Relaxed point defects in GaIn4Na5Mg10Te20 (P21)

Each is one defect in a periodic cell, named by the atoms that it adds and removes. Nearby atoms may have rearranged, and its site needn't be the most stable one. Unless it was free, the lattice is the bulk crystal's, which may come from another functional.

In in place of one Te atom (Ga4In17Mg40Na20Te79, charge +2, atomic moments summing to 0.5 μB), loosely relaxed in r2SCAN+rVV10:
160
Lattice="0 15.0461 0 -2.6814 0 18.208 20.5352 0 -0.0066" pbc="T T T"
Na 2.664 3.665 0.235
Te 2.652 14.329 0.24
Te 2.728 6.709 0.301
Na 2.656 11.3 0.261
Te 5.523 2.812 0.479
Te 5.463 10.261 0.641
Mg 5.315 0.052 0.71
Mg 5.418 7.462 0.663
Te 10.875 14.049 1.13
Te 10.847 6.523 1.168
Te 13.388 10.305 1.243
Te 13.331 2.792 1.292
Mg 10.694 3.736 1.255
Mg 10.758 11.262 1.252
In 13.438 7.516 1.451
In 13.449 15.04 1.451
In 18.918 11.211 2.244
In 18.858 3.766 2.256
Te 18.985 6.557 2.352
Te 18.985 14.006 2.427
Mg 1.055 15.015 2.443
Te 0.892 2.762 2.507
Mg 1.092 7.473 2.461
Te 0.985 10.25 2.538
Mg 6.428 3.755 2.931
Mg 6.379 11.165 3.114
Te 6.18 13.986 3.14
Te 6.25 6.537 3.188
Na 9.034 14.978 3.322
Te 9.061 2.979 3.446
Na 9.125 7.463 3.447
Te 9.101 10.503 3.41
Te 14.452 6.67 3.934
Na 14.426 11.254 3.924
Te 14.441 14.304 3.972
Na 14.353 3.6 4.052
Mg 17.121 7.47 4.242
Te 17.266 2.754 4.275
Te 17.259 10.252 4.271
Mg 17.143 15.003 4.28
Te 4.525 2.58 4.619
Te 2.247 6.484 4.812
Te 2.257 14.009 4.762
Mg 1.978 3.698 4.876
Mg 2.12 11.205 4.888
Ga 4.646 15.023 4.966
Ga 4.678 7.4 5.097
Te 4.678 10.045 5.063
In 10.096 11.279 5.916
In 9.991 3.815 5.956
Te 10.123 14.088 6
Te 10.218 6.589 6.124
Mg 12.871 7.524 6.089
Mg 12.757 14.991 6.128
Te 12.699 10.303 6.224
Te 12.527 2.736 6.337
Mg 18.305 3.731 6.641
Te 18.128 6.508 6.669
Mg 18.167 11.217 6.717
Te 18.057 14.01 6.711
Na 0.374 7.64 6.87
Te 0.376 10.645 7.019
Na 0.39 14.885 6.953
Te 0.431 2.916 7.103
Na 5.393 3.273 7.345
Te 5.601 14.524 7.4
Te 5.619 6.553 7.488
Na 5.734 11.48 7.542
Mg 8.251 7.534 7.837
Mg 8.319 0.077 7.865
Te 8.49 10.299 7.988
Te 8.38 2.902 8.118
Te 16.316 2.794 8.357
Te 13.908 6.597 8.521
Te 13.858 13.947 8.473
In 16.387 0.015 8.647
Mg 13.751 3.831 8.571
Mg 13.829 11.137 8.632
Te 16.486 10.218 8.728
In 16.565 7.41 8.775
In 1.424 3.942 9.511
Te 1.421 6.723 9.55
In 1.412 11.386 9.509
Mg 4.055 0.185 9.642
Mg 4.061 7.609 9.639
Te 1.468 14.199 9.671
Te 4.005 10.384 9.771
Te 4.019 2.969 10.134
Te 9.332 14.094 10.247
Mg 6.486 4.574 10.347
Te 8.93 6.342 10.321
Mg 9.539 11.302 10.376
Mg 9.698 3.555 10.548
Na 11.898 7.346 10.689
Na 12.168 14.984 10.726
Te 12.182 10.423 10.829
Te 12.369 2.978 10.861
Na 17.596 3.074 10.991
Te 17.523 14.581 11.19
Te 17.644 6.473 11.264
Na 17.483 11.531 11.289
Mg -0.306 0.193 11.541
Te -0.255 10.387 11.51
Mg -0.292 7.614 11.559
Te 0.092 2.979 11.819
Te 5.182 14.177 11.95
Te 5.109 6.466 12.02
Mg 5.084 11.399 12.118
In 7.774 0.062 12.315
Te 7.663 2.861 12.284
Te 7.686 10.404 12.284
In 7.647 7.633 12.503
Ga 13.215 11.195 13.144
Ga 13.281 3.787 13.214
Mg 15.85 7.465 13.217
In 3.125 3.993 13.34
Te 13.255 6.415 13.278
Te 13.27 13.843 13.279
Mg 15.78 0.034 13.351
Te 15.726 2.857 13.443
Te 15.663 10.255 13.372
Mg -1.395 4.704 13.67
Mg 0.674 11.368 13.928
Te 0.528 14.149 13.936
Te 0.74 6.519 13.961
Na 3.501 7.827 14.264
Te 3.409 10.807 14.319
Na 3.466 14.286 14.381
Te 8.793 14.342 14.806
Na 8.882 3.721 14.9
Te 8.777 6.765 14.887
Na 8.845 11.305 14.941
Te 11.746 2.748 15.05
Te 11.696 10.305 15.073
Mg 11.516 14.98 15.146
Mg 11.483 7.52 15.173
Te 17.254 6.326 15.393
Te 16.863 14.042 15.686
Te -1.172 2.823 15.796
Te -1.135 10.377 15.811
Mg 16.722 11.246 15.772
In -1.105 0.028 15.971
Mg 16.716 3.554 15.968
In -0.826 7.632 16.042
In 4.347 3.703 16.447
Te 4.433 6.552 16.84
In 4.46 11.34 16.913
Mg 7.18 0.065 16.981
Te 6.984 2.823 17.041
Mg 7.058 7.473 17.016
Te 7.006 10.268 17.09
Te 4.556 14.124 17.13
Mg 12.4 3.769 17.572
Te 12.394 6.551 17.607
Mg 12.568 11.231 17.573
Te 12.381 14.026 17.615
Na 15.351 7.262 17.75
Te 15.041 2.962 18.034
Te 15.218 10.358 17.961
Na 15.2 14.976 18.019

In in place of one Te atom (Ga4In17Mg40Na20Te79, charge -2, atomic moments summing to 0.4 μB), relaxed in r2SCAN+rVV10:
160
Lattice="0 15.0461 0 -2.6814 0 18.208 20.5352 0 -0.0066" pbc="T T T"
Na 2.585 10.649 0.017
Na 18.01 7.188 0.095
Te 2.531 13.799 0.135
Te 2.661 7.097 0.21
Mg 5.402 7.684 0.643
Te 5.54 10.471 0.685
Mg 5.179 14.484 0.722
Te 13.272 2.77 1.031
Mg 10.645 3.744 1.134
Te 10.906 6.53 1.1
Te 10.848 14.06 1.137
Te 13.376 10.342 1.174
Mg 10.748 11.276 1.202
In 5.171 2.294 1.332
In 13.485 7.544 1.385
In 13.456 15.042 1.377
Te 2.264 2.725 1.954
In 18.944 11.473 2.236
Mg 1.334 0.117 2.298
In 19.43 3.145 2.517
Mg 1.013 7.592 2.497
Te 0.963 10.394 2.53
Te 19.131 14.271 2.47
Te 19.19 6.257 2.677
Te 6.236 6.571 3.105
Mg 6.516 11.258 3.175
Te 6.273 14.033 3.279
Na 9.086 0.049 3.354
Mg 6.495 3.778 3.393
Na 9.133 7.397 3.364
Te 9.193 10.463 3.411
Te 9.193 3.069 3.463
Na 14.332 3.845 3.661
Te 14.553 6.87 3.891
Na 14.487 11.16 3.853
Te 14.473 14.21 3.855
Mg 17.321 7.522 4.23
Te 17.347 10.342 4.24
Mg 17.115 0.103 4.312
Te 17.014 2.816 4.306
Mg 2.369 3.706 4.563
Te 2.357 6.53 4.731
Mg 2.094 11.395 4.844
Te 2.322 14.195 4.775
Te 4.622 10.169 4.886
Ga 4.726 7.537 5.004
Ga 4.766 0.017 5.182
Te 4.851 2.654 5.372
In 10.291 3.778 5.932
In 10.23 11.344 5.867
Mg 12.889 0.035 6.008
Te 10.28 6.583 6.03
Te 10.238 14.139 5.997
Te 12.887 2.831 6.147
Mg 12.899 7.562 6.054
Te 12.8 10.354 6.23
Te 0.4 3.143 6.628
Mg 18.124 3.763 6.593
Mg 18.232 11.318 6.679
Te 18.083 14.102 6.722
Te 18.054 6.575 6.76
Na 0.398 7.44 6.832
Na 0.369 0.125 6.888
Te 0.398 10.517 6.906
Te 5.722 6.893 7.381
Na 5.766 11.144 7.474
Te 5.711 14.188 7.496
Na 5.948 3.934 7.89
Mg 8.418 7.576 7.85
Te 8.627 10.356 7.927
Mg 8.376 15.01 7.898
Te 8.687 2.741 7.963
Te 13.891 14.142 8.434
Te 13.888 6.573 8.457
Mg 13.894 3.776 8.574
Te 16.446 10.394 8.628
Mg 13.828 11.36 8.62
Te 16.519 2.856 8.729
In 16.491 0.06 8.777
In 16.458 7.594 8.769
In 1.397 3.756 9.188
In 1.416 11.307 9.374
Te 1.452 6.552 9.539
Te 1.43 14.098 9.53
Mg 4.057 7.57 9.564
Te 3.937 2.736 9.741
Mg 4.075 14.993 9.654
Te 4.003 10.349 9.763
Te 9.288 6.555 10.293
Mg 9.514 3.769 10.41
Mg 9.479 11.298 10.406
Te 9.267 14.082 10.376
Na 12.103 0.017 10.678
Te 12.204 3.048 10.747
Na 12.115 7.521 10.681
Te 12.173 10.566 10.786
Te -0.273 2.751 11.205
Te 17.469 6.885 11.286
Te 17.463 14.221 11.257
Na 17.476 3.859 11.407
Te -0.152 10.289 11.425
Na 17.496 11.155 11.359
Mg -0.328 7.503 11.486
Mg -0.384 15.018 11.458
Te 5.12 6.565 11.93
Mg 4.914 3.775 12.134
Te 5.069 14.058 12.102
Te 7.578 2.862 12.222
Mg 5.012 11.253 12.198
Te 7.654 10.315 12.275
In 7.64 0.07 12.4
In 7.701 7.506 12.382
Ga 13.111 3.744 13.126
Ga 13.083 11.274 13.163
Te 13.176 6.386 13.265
Te 13.149 13.914 13.275
Mg 15.739 15.004 13.341
Te 15.516 2.759 13.404
Mg 15.729 7.52 13.41
Te 15.493 10.32 13.46
Mg 0.655 3.614 13.677
Mg 0.781 11.281 13.843
Te 0.487 6.435 13.913
Te 0.612 14.061 13.879
Na 3.369 0.2 14.33
Te 3.304 3.187 14.292
Na 3.377 7.195 14.328
Te 3.378 10.332 14.298
Te 8.72 6.647 14.842
Na 8.769 11.428 14.866
Te 8.674 14.464 14.935
Te 11.519 2.844 14.996
Na 8.496 3.538 15.07
Mg 11.4 7.481 15.142
Te 11.571 10.302 15.066
Mg 11.43 0.042 15.161
Te -1.281 10.325 15.482
Te -1.224 2.67 15.562
Te 16.836 6.497 15.737
Te 16.825 14.063 15.719
Mg 16.659 3.66 15.806
Mg 16.64 11.288 15.82
In -1.145 7.562 15.861
In -1.06 14.937 15.944
In 4.438 11.257 16.729
Te 4.394 14.044 16.93
Te 4.45 6.589 17.038
Mg 7.059 7.488 16.965
Te 7.025 10.283 17.036
Mg 6.958 0.123 17.093
Te 6.458 2.827 17.229
In 3.646 3.764 17.205
Mg 12.563 3.748 17.454
Mg 12.572 11.25 17.518
Na 0.324 4.207 17.648
Te 12.427 6.575 17.556
Te 12.425 14.057 17.556
Na 15.212 0.169 18.041
Te 15.175 3.156 18.04
Te 15.204 10.397 18.044

In in place of one Mg atom (Ga4In17Mg39Na20Te80, charge -1), relaxed in r2SCAN+rVV10:
160
Lattice="0 15.0461 0 -2.6814 0 18.208 20.5352 0 -0.0066" pbc="T T T"
Na 2.605 3.76 0.18
Te 2.648 6.785 0.239
Na 2.655 11.244 0.204
Te 2.612 14.28 0.233
Mg 5.279 0.013 0.609
Te 5.43 2.807 0.579
Te 5.489 10.316 0.59
Mg 5.321 7.544 0.656
Te 10.858 6.554 1.105
Te 13.361 2.823 1.193
Mg 10.721 3.762 1.188
Te 13.357 10.347 1.215
Mg 10.726 11.302 1.179
Te 10.854 14.088 1.156
In 13.443 0.027 1.408
In 13.432 7.555 1.413
In 18.905 3.796 2.228
In 18.888 11.293 2.208
Mg 1.069 0.004 2.441
Te 18.99 14.079 2.437
Te 0.945 2.796 2.49
Te 19.012 6.581 2.462
Mg 1.107 7.532 2.46
Te 0.944 10.316 2.506
Mg 6.386 3.759 3.021
Mg 6.391 11.271 3.033
Te 6.23 14.063 2.991
Te 6.194 6.56 3.119
Te 9.082 2.99 3.339
Na 9.045 7.515 3.312
Te 9.1 10.547 3.349
Na 9.067 14.984 3.422
Na 14.407 3.713 3.892
Te 14.468 6.761 3.898
Na 14.43 11.297 3.876
Te 14.468 14.333 3.926
Te 17.26 2.8 4.233
Mg 17.162 0.007 4.307
Mg 17.136 7.554 4.291
Te 17.267 10.343 4.264
Te 2.277 14.088 4.735
Te 4.62 2.629 4.832
Te 2.266 6.556 4.8
Mg 2.065 3.747 4.857
Te 4.637 10.141 4.912
Mg 2.079 11.303 4.858
Ga 4.736 15.022 4.9
Ga 4.697 7.505 5.05
In 10.092 3.767 5.841
Te 10.181 6.565 5.941
In 10.142 11.276 5.851
Mg 12.806 7.509 6.049
Mg 12.821 0.024 6.077
Te 10.224 14.064 6.052
Te 12.685 2.809 6.2
Te 12.733 10.301 6.174
Mg 18.226 3.78 6.653
Te 18.095 6.573 6.704
Mg 18.25 11.342 6.676
Te 18.183 14.136 6.726
Te 0.366 3.032 6.972
Na 0.41 7.56 6.971
Te 0.401 10.602 6.999
Na 0.59 15.029 7.083
Te 5.617 14.373 7.232
Te 5.652 6.707 7.383
Na 5.771 11.383 7.444
Na 5.614 3.605 7.531
Mg 8.336 7.464 7.833
Mg 8.245 15.023 7.792
Te 8.511 2.766 7.892
Te 8.543 10.251 7.887
Te 13.871 6.551 8.435
Te 13.91 14.093 8.439
Te 16.384 2.831 8.532
Mg 13.749 3.761 8.595
Te 16.414 10.353 8.55
Mg 13.792 11.307 8.553
In 16.499 0.041 8.728
In 16.454 7.558 8.722
In 1.425 3.824 9.464
In 1.429 11.402 9.5
Te 1.467 6.629 9.633
Mg 4.096 7.596 9.571
Te 4.033 10.388 9.734
Te 3.891 2.657 9.804
Te 1.653 14.145 9.767
Te 9.348 6.436 10.227
In 4.703 14.714 10.202
Mg 9.482 3.648 10.349
Mg 9.467 11.263 10.314
Te 9.13 14.031 10.276
Na 11.995 14.932 10.639
Na 12.104 7.563 10.653
Te 12.188 2.948 10.805
Te 12.177 10.593 10.763
Na 17.451 3.762 11.188
Te 17.481 6.801 11.211
Na 17.429 11.263 11.242
Te 17.521 14.308 11.213
Mg -0.309 0.009 11.501
Te -0.262 2.808 11.457
Mg -0.362 7.575 11.504
Te -0.243 10.349 11.471
Te 5.176 6.574 11.936
Mg 5.007 3.8 12.025
Te 7.576 2.701 12.166
Te 7.717 10.193 12.189
Mg 5.053 11.052 12.235
In 7.799 7.423 12.313
In 7.736 14.953 12.516
Ga 13.172 3.773 13.12
Ga 13.117 11.294 13.14
Te 13.192 6.411 13.232
Te 5.449 13.583 13.209
Te 13.228 13.932 13.226
Mg 15.788 0.009 13.281
Mg 15.759 7.515 13.309
Te 15.595 2.815 13.374
Te 15.532 10.311 13.401
Mg 0.631 3.787 13.883
Te 0.507 6.573 13.943
Mg 0.702 11.272 13.909
Te 0.569 14.066 13.961
Te 3.356 3.187 14.244
Na 3.418 7.226 14.304
Te 3.294 10.298 14.322
Na 3.296 0.2 14.386
Na 8.658 11.481 14.745
Na 8.775 3.551 14.794
Te 8.768 6.631 14.823
Te 11.539 10.357 15.014
Te 9.01 14.467 14.989
Te 11.702 2.84 15.062
Mg 11.417 7.535 15.101
Mg 11.679 0.046 15.23
Mg 16.748 3.786 15.726
Te 16.859 6.573 15.683
Mg 16.707 11.294 15.74
Te 16.835 14.083 15.669
Te -1.182 2.792 15.762
Te -1.194 10.371 15.77
In -1.094 7.585 15.97
In -1.1 15.041 15.953
In 4.38 11.296 16.703
In 4.388 3.804 16.778
Mg 7.137 7.549 16.924
Te 6.943 2.756 17.05
Te 4.513 6.585 17.03
Te 6.994 10.338 16.995
Te 4.433 14.084 16.998
Mg 7.081 15.003 16.956
Mg 12.509 3.833 17.535
Mg 12.485 11.267 17.497
Te 12.369 6.617 17.557
Te 12.486 14.062 17.675
Te 15.173 3.066 17.937
Te 15.157 10.495 17.933
Na 15.276 0.049 18.029
Na 15.21 7.463 18.03

Mg in place of one Na atom (Ga8In32Mg81Na39Te160, charge +1), relaxed in r2SCAN+rVV10:
320
Lattice="2.6814 15.0461 -18.208 -2.6814 15.0461 18.208 20.5352 15.0461 -0.0066" pbc="T T T"
Te 16.044 25.369 -16.992
Mg 3.785 15.052 -15.756
Te 21.696 29.139 -15.777
Te 3.642 17.854 -15.713
Mg 9.056 18.77 -15.142
Te 8.719 21.571 -15.022
Na 11.623 22.489 -14.86
Na 17.104 26.287 -14.318
Te 19.95 25.359 -13.977
Mg 19.824 30.104 -13.939
Te 4.946 14.055 -13.419
Te 7.278 17.668 -13.289
Mg 4.718 18.787 -13.334
Ga 7.358 15.024 -13.141
Ga 7.316 22.593 -13.068
In 12.823 18.829 -12.347
In 12.825 26.338 -12.344
Te 12.879 21.629 -12.249
Mg 15.506 22.577 -12.147
Mg 15.51 30.094 -12.147
Te 15.411 25.364 -12.005
Mg 20.911 33.864 -11.555
Mg 20.883 26.332 -11.549
Te 20.753 29.122 -11.517
Na 3.067 14.972 -11.26
Te 3.038 10.535 -11.241
Te 3.032 18.009 -11.248
Te 8.348 14.315 -10.797
Te 8.346 21.817 -10.779
Na 8.443 18.774 -10.734
Mg 11.061 22.579 -10.366
Te 11.247 17.83 -10.279
Te 11.233 25.357 -10.28
Te 16.552 21.596 -9.76
Te 16.562 29.139 -9.757
Te 19.114 32.92 -9.652
Te 19.086 25.387 -9.636
Mg 16.466 26.348 -9.62
In 19.137 22.593 -9.466
In 19.153 30.119 -9.474
In 4.083 11.304 -8.755
In 4.071 18.793 -8.783
Te 4.068 21.658 -8.733
Te 4.129 14.104 -8.585
Mg 6.747 15.064 -8.597
Mg 6.756 22.578 -8.588
Te 6.669 17.871 -8.468
Te 6.679 25.356 -8.445
Te 11.974 21.594 -7.927
Mg 12.183 26.34 -7.851
Te 11.993 29.124 -7.93
Mg 12.18 18.808 -7.846
Na 14.817 22.546 -7.491
Na 14.823 30.081 -7.487
Te 14.865 18.061 -7.417
Te 14.868 25.588 -7.418
Te 14.876 33.126 -7.429
Te 20.181 21.81 -6.985
Na 20.154 26.315 -6.98
Te 20.183 29.363 -6.982
Na 20.148 33.804 -6.974
Te 20.196 36.846 -6.96
Mg 2.333 7.531 -6.66
Te 2.463 10.317 -6.718
Mg 2.339 15.061 -6.674
Te 2.472 17.864 -6.713
Mg 2.331 22.578 -6.67
Te 2.451 25.353 -6.697
Te 7.802 14.081 -6.214
Te 7.771 21.596 -6.196
Te 7.797 29.132 -6.203
Mg 7.704 11.292 -6.079
Mg 7.706 18.806 -6.054
Te 10.319 17.848 -6.005
Te 10.322 25.38 -5.997
Mg 7.714 26.354 -6.047
In 10.39 15.049 -5.876
In 10.365 22.584 -5.88
In 10.388 30.116 -5.881
Ga 15.838 18.785 -5.07
Ga 15.844 26.313 -5.072
Ga 15.844 33.841 -5.073
Te 15.908 21.416 -4.91
Mg 18.471 22.55 -4.887
Te 15.91 28.944 -4.909
Mg 18.47 30.075 -4.872
Te 15.899 36.473 -4.931
Mg 18.459 37.593 -4.855
Te 18.261 17.826 -4.826
Te 18.267 25.354 -4.824
Te 18.264 32.877 -4.816
Mg 3.385 11.284 -4.287
Mg 3.402 18.805 -4.264
Te 3.298 21.594 -4.266
Mg 3.393 26.339 -4.262
Te 3.272 6.553 -4.226
Te 3.265 14.073 -4.246
Na 6.131 7.473 -3.896
Te 6.061 10.517 -3.928
Na 6.112 14.993 -3.892
Te 6.07 18.031 -3.908
Te 6.066 25.579 -3.911
Na 6.101 30.078 -3.891
Na 6.133 22.553 -3.846
Na 11.471 11.246 -3.37
Te 11.421 14.283 -3.381
Na 11.479 18.77 -3.387
Te 11.407 21.804 -3.39
Na 11.491 26.304 -3.371
Te 11.42 29.339 -3.388
Na 11.476 33.816 -3.379
Te 14.326 17.812 -3.166
Te 14.334 25.343 -3.164
Te 14.33 32.872 -3.169
Mg 14.118 15.012 -3.075
Mg 14.108 22.544 -3.088
Mg 14.119 30.072 -3.077
Mg 19.42 18.795 -2.478
Te 19.566 21.582 -2.518
Mg 19.426 26.324 -2.475
Te 19.571 29.112 -2.507
Mg 19.421 33.837 -2.461
Te 19.589 36.624 -2.511
Mg 19.419 41.364 -2.458
Te 1.516 10.32 -2.438
Te 1.516 17.842 -2.445
Te 1.515 25.363 -2.444
In 1.613 7.53 -2.214
In 1.625 15.051 -2.222
In 1.642 22.574 -2.24
In 7.087 11.287 -1.434
In 7.107 18.808 -1.414
In 7.1 26.342 -1.414
In 7.086 33.861 -1.427
Te 7.151 6.561 -1.191
Te 9.672 10.302 -1.151
Te 7.16 14.08 -1.216
Mg 9.786 15.037 -1.224
Te 9.694 17.824 -1.153
Te 7.18 21.6 -1.196
Mg 9.8 22.566 -1.213
Te 9.687 25.353 -1.154
Te 7.158 29.135 -1.22
Mg 9.786 30.09 -1.227
Te 9.674 32.877 -1.154
Mg 15.173 18.791 -0.689
Mg 15.177 26.33 -0.688
Mg 15.176 33.85 -0.685
Te 15.036 14.061 -0.629
Te 15.034 21.58 -0.646
Te 15.037 29.117 -0.63
Te 15.036 36.638 -0.631
Te 17.848 18.026 -0.281
Te 17.848 25.557 -0.281
Te 17.846 33.081 -0.273
Te 17.85 40.602 -0.268
Na 17.868 14.992 -0.201
Na 17.86 22.524 -0.234
Na 17.867 30.048 -0.202
Na 17.873 37.565 -0.201
Na 2.638 3.727 0.167
Na 2.66 11.252 0.184
Na 2.67 18.765 0.186
Te 2.688 21.798 0.247
Na 2.667 26.291 0.186
Te 2.642 6.756 0.291
Te 2.676 14.28 0.266
Te 2.67 29.325 0.261
Te 5.483 10.308 0.626
Te 5.491 17.823 0.627
Te 5.489 25.351 0.628
Te 5.466 32.875 0.613
Mg 5.307 7.528 0.669
Mg 5.346 15.037 0.678
Mg 5.352 22.562 0.684
Mg 5.339 30.086 0.676
Te 10.845 29.111 1.149
Mg 10.733 11.268 1.227
Te 10.84 14.056 1.151
Te 13.366 17.838 1.214
Mg 10.748 18.807 1.219
Te 10.87 21.594 1.164
Te 13.376 25.366 1.22
Mg 10.747 26.325 1.222
Te 13.359 32.894 1.215
Mg 10.734 33.86 1.218
Te 10.834 36.646 1.16
In 13.429 15.043 1.421
In 13.463 22.573 1.425
In 13.432 30.102 1.424
In 13.428 37.623 1.423
In 18.897 18.812 2.196
In 18.896 26.354 2.193
In 18.907 33.859 2.209
In 18.908 41.391 2.211
Te 18.997 21.607 2.395
Mg 1.108 22.564 2.443
Te 19.015 29.138 2.426
Te 19.019 36.649 2.43
Mg 1.06 7.541 2.461
Te 0.95 10.319 2.493
Mg 1.108 15.041 2.459
Te 0.964 17.828 2.489
Te 0.964 25.354 2.484
Mg 6.421 11.254 3.064
Mg 6.406 18.779 3.073
Mg 6.408 26.312 3.072
Te 6.187 14.048 3.159
Te 6.209 21.579 3.156
Te 6.191 29.116 3.158
Te 9.101 10.488 3.382
Na 9.038 15.021 3.364
Te 9.107 18.056 3.372
Na 9.063 22.527 3.392
Te 9.104 25.567 3.372
Na 9.042 30.077 3.362
Te 9.076 33.121 3.371
Te 14.472 14.284 3.913
Na 14.414 18.759 3.884
Te 14.515 21.801 3.919
Na 14.41 26.296 3.893
Te 14.47 29.331 3.918
Na 14.434 33.81 3.886
Te 14.468 36.851 3.912
Te 17.266 17.857 4.24
Te 17.271 25.362 4.226
Te 17.277 32.868 4.236
Mg 17.186 22.587 4.255
Mg 17.149 30.083 4.282
Mg 17.144 37.618 4.266
Mg 2.056 11.255 4.85
Te 2.252 14.044 4.818
Te 2.274 21.596 4.794
Te 2.13 6.607 4.936
Te 4.616 10.161 4.935
Te 4.613 17.642 4.904
Mg 2.063 18.798 4.851
Te 4.631 25.181 4.912
Mg 2.064 26.296 4.857
Ga 4.684 15.013 5.071
Ga 4.698 22.548 5.062
In 10.155 18.822 5.861
In 10.146 26.345 5.86
Te 10.209 14.09 5.978
Te 10.243 21.618 6.011
Mg 12.854 22.588 6.046
Te 10.21 29.143 5.982
Mg 12.827 30.103 6.067
Te 12.735 17.833 6.197
Te 12.735 25.365 6.204
Te 12.726 32.889 6.193
Mg 18.2 26.317 6.649
Te 18.274 21.662 6.71
Te 18.115 29.093 6.702
Mg 18.196 33.873 6.656
Te 18.067 36.654 6.698
Na 0.389 15.093 6.928
Mg 0.408 7.532 7.007
Te 0.369 10.369 6.99
Te 0.356 18.098 6.962
Na 0.382 22.536 6.957
Te 5.677 14.309 7.414
Te 5.681 21.823 7.405
Na 5.741 11.287 7.513
Na 5.723 18.786 7.477
Na 5.739 26.314 7.485
Mg 8.374 15.059 7.843
Mg 8.365 30.092 7.847
Te 8.551 17.844 7.916
Mg 8.369 22.572 7.852
Te 8.559 25.358 7.924
Te 14.008 21.584 8.376
Te 13.893 29.115 8.442
Mg 13.803 18.798 8.579
Te 16.433 25.402 8.585
Mg 13.779 26.333 8.597
Te 16.404 32.888 8.555
Mg 13.782 33.857 8.585
In 16.483 30.095 8.735
In 16.556 22.625 8.763
In 1.412 11.269 9.498
In 1.402 18.839 9.455
Te 1.424 14.062 9.57
Mg 4.059 15.04 9.609
Te 1.45 21.63 9.63
Mg 4.077 22.575 9.606
Te 3.979 17.826 9.742
Te 3.987 25.362 9.743
Mg 9.502 18.826 10.346
Te 9.329 21.612 10.285
Te 9.318 29.118 10.279
Mg 9.503 26.331 10.358
Na 12.202 22.512 10.635
Na 12.153 30.067 10.717
Te 12.19 25.565 10.795
Te 17.5 29.345 11.235
Na 17.475 33.811 11.223
Na 17.462 26.321 11.27
Mg -0.343 15.039 11.526
Te -0.21 17.823 11.485
Te 5.132 21.599 11.991
Mg 5.027 18.814 12.123
Te 7.648 17.864 12.197
Te 7.641 25.384 12.209
In 7.714 22.587 12.334
Ga 13.157 26.3 13.143
Te 13.228 28.932 13.3
Mg 15.784 30.073 13.339
Te 15.58 25.34 13.401
Mg 0.7 18.811 13.917
Te 0.587 14.073 13.96
Te 3.381 18.062 14.279
Te 8.735 21.805 14.83
Te 11.643 25.34 15.049
Mg 11.433 22.541 15.13
Te 16.889 29.104 15.699
Te -1.173 17.841 15.753
In -1.061 15.053 15.982
Mg 7.1 22.562 16.986
Mg 12.497 26.319 17.526
